Relaxed point defects in LiIn3Zn10Au14 (P1)

Each is one defect in a periodic cell, named by the atoms that it adds and removes. Nearby atoms may have rearranged, and its site needn't be the most stable one. Unless it was free, the lattice is the bulk crystal's, which may come from another functional.

One interstitial H atom (Au28HIn6Li2Zn20), relaxed in r2SCAN with the lattice free:
57
Lattice="3.6083 -6.2342 -0.0021 -3.6177 -6.2396 0.0201 -7.15 16.658 -20.8794" pbc="T T T"
Au -5.463 6.046 -20.058
Au -6.016 10.931 -20.066
H -7.168 12.467 -20.1
Au -6.355 14.235 -20.069
Zn -7.914 6.534 -19.119
Zn -5.198 8.564 -19.136
Zn -8.32 9.878 -19.122
Au -7.149 4.166 -18.237
Li -7.149 12.48 -18.071
Au -6.026 6.834 -17.234
Au -9.018 8.104 -17.228
Au -6.409 10.036 -17.235
Zn -5.236 4.442 -16.356
Zn -8.338 5.683 -16.359
Zn -4.255 8.624 -16.361
Au -3.539 6.249 -15.363
In -7.158 8.318 -15.103
Au -5.299 10.273 -14.354
Au -6.15 2.748 -14.308
Au -6.413 5.731 -14.308
Zn -5.321 0.317 -13.382
Zn -4.204 4.545 -13.367
Zn -4.706 7.682 -13.419
Au -3.51 2.093 -12.254
In -7.216 4.163 -12.048
Au -6.517 1.553 -11.339
Au -2.53 4.887 -11.318
Au -5.37 6.156 -11.321
Zn -4.281 0.405 -10.26
Zn -1.756 2.409 -10.208
In -4.773 3.524 -10.192
Au -3.734 -2 -9.079
In 0.001 0.067 -8.997
Au -2.615 0.671 -8.211
Au -2.851 3.745 -8.07
Au -1.787 -4.343 -8.02
Zn -1.822 -1.772 -7.158
Zn -0.7 2.424 -7.166
Zn -4.745 -0.584 -7.066
Au -0.026 -0.035 -6.073
In 0.026 -4.171 -5.861
Au -2.596 -3.56 -5.134
Au -2.841 -0.482 -5.09
Au -1.772 3.998 -5.124
Zn -1.78 -5.985 -4.091
Zn -0.688 -1.743 -4.084
Zn -1.124 1.426 -4.094
Au -0.003 -4.181 -2.99
In -0.004 -8.351 -2.926
Au 1.837 -6.391 -2.076
Au -2.852 -4.683 -2.06
Au 1.005 -1.476 -2.081
Zn -0.761 -5.964 -1.103
Zn 1.941 -3.941 -1.115
Zn -1.162 -2.63 -1.106
Au 0.006 -8.336 -0.105
Li -0.003 -0.026 -0.059
